Relaxed crystal structures

Mg2Rh5ZnB2 (P4/mbm), relaxed in r2SCAN:
{"group": "P4/mbm", "cell": {"a": 9.325, "c": 2.908}, "sites": [["Mg", "4g", 0.176, 0.676, 0], ["Rh", "2c", 0, 0.5, 0.5], ["Rh", "8j", 0.0712, 0.2161, 0.5], ["Zn", "2a", 0, 0, 0], ["B", "4g", 0.3729, 0.8729, 0]]}

Mg2ZnReN4 (Pmn21), relaxed in r2SCAN:
{"group": "Pmn2_1", "cell": {"a": 6.651, "b": 5.7, "c": 5.329}, "sites": [["Mg", "4b", 0.2479, 0.3352, 0.99], ["Zn", "2a", 0.5, 0.8458, 0.99], ["Re", "2a", 0, 0.8354, -0.0055], ["N", "4b", 0.2348, 0.6879, 0.8843], ["N", "2a", 0, 0.1406, 0.8737], ["N", "2a", 0.5, 0.1814, 0.8415]]}

MgZnWN3 (Cc), relaxed in r2SCAN:
{"group": "Cc", "cell": {"a": 10.081, "b": 5.708, "c": 5.217, "beta": 90.18}, "sites": [["Mg", "4a", 0.17, 0.3461, 0], ["Zn", "4a", 0.8361, 0.3541, 0.0049], ["W", "4a", 0.0036, 0.1495, 0.4817], ["N", "4a", 0.1625, 0.3006, 0.3996], ["N", "4a", 0.8465, 0.3063, 0.3927], ["N", "4a", 0.0005, 0.1817, 0.8603]]}

MgZnSiP3 (Cc), relaxed in r2SCAN:
{"group": "Cc", "cell": {"a": 11.689, "b": 6.836, "c": 6.195, "beta": 86.81}, "sites": [["Mg", "4a", 0.168, 0.3382, 0], ["Zn", "4a", 0.8392, 0.3368, 0.0348], ["Si", "4a", 0.0038, 0.1593, 0.5158], ["P", "4a", 0.1696, 0.2991, 0.4106], ["P", "4a", 0.8569, 0.3387, 0.4112], ["P", "4a", 0.9943, 0.1474, 0.8846]]}

Mg2Zn2Si5P7 (P2), relaxed in r2SCAN:
{"group": "P2", "cell": {"a": 10.453, "b": 5.607, "c": 5.519, "beta": 91.35}, "sites": [["Zn", "2e", 0.123, 0, 0.2439], ["Mg", "2e", 0.3752, 0.5228, 0.2467], ["Si", "2e", 0.3725, 0.0255, 0.744], ["Si", "2e", 0.1254, 0.5208, 0.7432], ["Si", "1a", 0, 0.2925, 0], ["P", "1b", 0, 0.7515, 0.5], ["P", "1d", 0.5, 0.8143, 0.5], ["P", "1c", 0.5, 0.2362, 0], ["P", "2e", 0.2435, 0.2676, 0.5155], ["P", "2e", 0.2481, 0.7791, 0.9608]]}

Mg2Zn3Si4P9 (C2), relaxed in r2SCAN:
{"group": "C2", "cell": {"a": 11.656, "b": 5.58, "c": 11.443, "beta": 106.26}, "sites": [["Zn", "2a", 0, 0, 0], ["Zn", "4c", 0.3233, -0.0043, 0.1106], ["Si", "4c", 0.1529, 0.5044, 0.2149], ["Si", "4c", -0.0098, -0.0072, 0.3268], ["Mg", "4c", 0.3301, -0.0067, 0.4399], ["P", "4c", 0.1602, 0.723, 0.0544], ["P", "4c", -0.005, 0.2436, 0.1702], ["P", "4c", 0.3205, 0.2775, 0.2669], ["P", "4c", 0.1447, 0.7395, 0.3708], ["P", "2b", 0, 0.1993, 0.5]]}

Mg2Zn3Ge4P9 (C2), relaxed in r2SCAN:
{"group": "C2", "cell": {"a": 11.988, "b": 5.606, "c": 11.646, "beta": 106.85}, "sites": [["Zn", "2a", 0, 0, 0], ["Zn", "4c", 0.3257, 0.0037, 0.1087], ["Ge", "4c", 0.1559, 0.5104, 0.2125], ["Ge", "4c", -0.0085, -0.0004, 0.3254], ["Mg", "4c", 0.3307, -0.0007, 0.4413], ["P", "4c", 0.163, 0.7421, 0.0516], ["P", "4c", -0.007, 0.2519, 0.1633], ["P", "4c", 0.3228, 0.2697, 0.2668], ["P", "4c", 0.1504, 0.7465, 0.3742], ["P", "2b", 0, 0.217, 0.5]]}

Mg2Zn3Si4As9 (C2), relaxed in r2SCAN:
{"group": "C2", "cell": {"a": 12.196, "b": 5.781, "c": 11.909, "beta": 106.27}, "sites": [["Zn", "2a", 0, 0, 0], ["Zn", "4c", 0.3253, 0.0013, 0.111], ["Si", "4c", 0.1556, 0.51, 0.2154], ["Si", "4c", -0.0081, -0.0016, 0.3272], ["Mg", "4c", 0.3305, -0.0026, 0.4404], ["As", "4c", 0.1624, 0.7327, 0.0541], ["As", "4c", -0.0042, 0.2499, 0.1684], ["As", "4c", 0.3227, 0.2778, 0.2685], ["As", "4c", 0.1481, 0.7453, 0.3737], ["As", "2b", 0, 0.2109, 0.5]]}

Mg2Zn3Si4As9 (P1), no spin, relaxed in r2SCAN:
{"group": "P1", "cell": {"a": 6.75, "b": 5.743, "c": 11.98, "alpha": 90.09, "beta": 104.55, "gamma": 64.76}, "sites": [["Mg", "1a", 0, 0, 0], ["Mg", "1a", 0.6762, 0.6646, 0.4463], ["Zn", "1a", 0.666, 0.6623, 0.1166], ["Zn", "1a", 0.3496, 0.3246, 0.8907], ["Zn", "1a", 0.3371, 0.3352, 0.5601], ["Si", "1a", 0.3346, 0.3406, 0.2268], ["Si", "1a", 0.6719, 0.6744, 0.7757], ["Si", "1a", 1.0058, -0.0034, 0.3371], ["Si", "1a", 0.0128, 0.9949, 0.6709], ["As", "1a", 0.3459, 0.5481, 0.0635], ["As", "1a", 0.6608, 0.8829, 0.942], ["As", "1a", 0.0154, 0.2461, 0.1826], ["As", "1a", -0.0009, 0.2633, 0.8223], ["As", "1a", 0.6694, 0.9411, 0.2747], ["As", "1a", 0.3433, 0.5912, 0.7259], ["As", "1a", 0.3194, 0.5824, 0.3866], ["As", "1a", 0.6839, 0.9227, 0.622], ["As", "1a", 0.0191, 0.2128, 0.5057]]}

Mg2Zn3Ge4As9 (C2), relaxed in r2SCAN:
{"group": "C2", "cell": {"a": 12.527, "b": 5.809, "c": 12.104, "beta": 106.92}, "sites": [["Zn", "2a", 0, 0, 0], ["Zn", "4c", 0.3272, 0.0089, 0.1093], ["Ge", "4c", 0.1579, 0.5157, 0.2131], ["Ge", "4c", -0.0073, 0.0052, 0.3258], ["Mg", "4c", 0.3309, 0.0034, 0.4416], ["As", "4c", 0.1646, 0.7508, 0.051], ["As", "4c", -0.0064, 0.2578, 0.1618], ["As", "4c", 0.3244, 0.2709, 0.2682], ["As", "4c", 0.1529, 0.7521, 0.3766], ["As", "2b", 0, 0.2279, 0.5]]}

MgZnMo3N5 (P3m1), relaxed in r2SCAN:
{"group": "P3m1", "cell": {"a": 2.909, "c": 13.379}, "sites": [["Mg", "1c", "2/3", "1/3", 0.4955], ["Zn", "1c", "2/3", "1/3", 0.8916], ["Mo", "1b", "1/3", "2/3", 0.0917], ["Mo", "1b", "1/3", "2/3", 0.2997], ["Mo", "1a", 0, 0, 0.6917], ["N", "1a", 0, 0, -0.0036], ["N", "1a", 0, 0, 0.1954], ["N", "1a", 0, 0, 0.3948], ["N", "1b", "1/3", "2/3", 0.5954], ["N", "1b", "1/3", "2/3", 0.7886]]}

MgZnMo3N5 (Pmm2), no spin, relaxed in r2SCAN:
{"group": "Pmm2", "cell": {"a": 2.909, "b": 13.403, "c": 5.03}, "sites": [["Mg", "2g", 0, 0.3018, 0.6667], ["Zn", "2h", 0.5, 0.3025, 0.1668], ["Mo", "2g", 0, 0.1042, 0.3331], ["Mo", "2h", 0.5, 0.1039, 0.8328], ["Mo", "1b", 0, 0.5, -0.0001], ["Mo", "1d", 0.5, 0.5, 0.5008], ["N", "1a", 0, 0, -0.0009], ["N", "1c", 0.5, 0, 0.5], ["N", "2g", 0, 0.1988, -0.0005], ["N", "2h", 0.5, 0.1995, 0.4996], ["N", "2g", 0, 0.4038, 0.334], ["N", "2h", 0.5, 0.4032, 0.8335]]}

Mg2Zn2Mo5N9 (P-6m2), relaxed in r2SCAN:
{"group": "P-6m2", "cell": {"a": 2.905, "c": 24.043}, "sites": [["N", "1a", 0, 0, 0], ["Mo", "2h", "1/3", "2/3", 0.0581], ["N", "2g", 0, 0, 0.1113], ["Zn", "2i", "2/3", "1/3", 0.17], ["N", "2h", "1/3", "2/3", 0.2271], ["Mo", "2g", 0, 0, 0.2811], ["N", "2h", "1/3", "2/3", 0.3347], ["Mg", "2i", "2/3", "1/3", 0.3905], ["N", "2g", 0, 0, 0.4463], ["Mo", "1d", "1/3", "2/3", 0.5]]}

Mg2Zn2Mo5N9 (P3m1), relaxed in r2SCAN:
{"group": "P3m1", "cell": {"a": 2.906, "c": 24.012}, "sites": [["N", "1a", 0, 0, 0], ["Mo", "1b", "1/3", "2/3", 0.058], ["N", "1a", 0, 0, 0.1112], ["Zn", "1c", "2/3", "1/3", 0.1699], ["N", "1b", "1/3", "2/3", 0.227], ["Mo", "1a", 0, 0, 0.2811], ["N", "1b", "1/3", "2/3", 0.3347], ["Mg", "1c", "2/3", "1/3", 0.3906], ["N", "1a", 0, 0, 0.4465], ["Mo", "1b", "1/3", "2/3", 0.5001], ["N", "1a", 0, 0, 0.554], ["Zn", "1c", "2/3", "1/3", 0.6115], ["N", "1b", "1/3", "2/3", 0.6693], ["Mo", "1a", 0, 0, 0.7231], ["N", "1b", "1/3", "2/3", 0.7768], ["Mg", "1c", "2/3", "1/3", 0.8323], ["N", "1a", 0, 0, 0.8886], ["Mo", "1b", "1/3", "2/3", 0.9416]]}

Mg2Zn2Mo5N9 (R3m), relaxed in r2SCAN:
{"group": "R3m", "cell": {"a": 2.914, "c": 74.019}, "sites": [["N", "3a", 0, 0, 0], ["Mo", "3a", 0, 0, 0.683], ["N", "3a", 0, 0, 0.0352], ["Mo", "3a", 0, 0, 0.7208], ["N", "3a", 0, 0, 0.0713], ["Mg", "3a", 0, 0, 0.4226], ["N", "3a", 0, 0, 0.7743], ["Mo", "3a", 0, 0, 0.1249], ["N", "3a", 0, 0, 0.8092], ["Zn", "3a", 0, 0, 0.4934], ["N", "3a", 0, 0, 0.5186], ["Mo", "3a", 0, 0, 0.2017], ["N", "3a", 0, 0, 0.5527], ["Mg", "3a", 0, 0, 0.9032], ["N", "3a", 0, 0, 0.2556], ["Mo", "3a", 0, 0, 0.6062], ["N", "3a", 0, 0, 0.2907], ["Zn", "3a", 0, 0, 0.9745]]}

Mg2Zn2Mo5N9 (R3m), relaxed in PBEsol:
{"group": "R3m", "cell": {"a": 2.891, "c": 73.343}, "sites": [["Mg", "3a", 0, 0, 0], ["Mg", "3a", 0, 0, 0.1882], ["Zn", "3a", 0, 0, 0.4058], ["Zn", "3a", 0, 0, 0.5941], ["Mo", "3a", 0, 0, 0.3692], ["Mo", "3a", 0, 0, 0.5574], ["Mo", "3a", 0, 0, 0.6309], ["Mo", "3a", 0, 0, 0.7813], ["Mo", "3a", 0, 0, 0.8192], ["N", "3a", 0, 0, 0.28], ["N", "3a", 0, 0, 0.315], ["N", "3a", 0, 0, 0.4315], ["N", "3a", 0, 0, 0.4669], ["N", "3a", 0, 0, 0.5031], ["N", "3a", 0, 0, 0.6851], ["N", "3a", 0, 0, 0.7205], ["N", "3a", 0, 0, 0.8732], ["N", "3a", 0, 0, 0.9082]]}
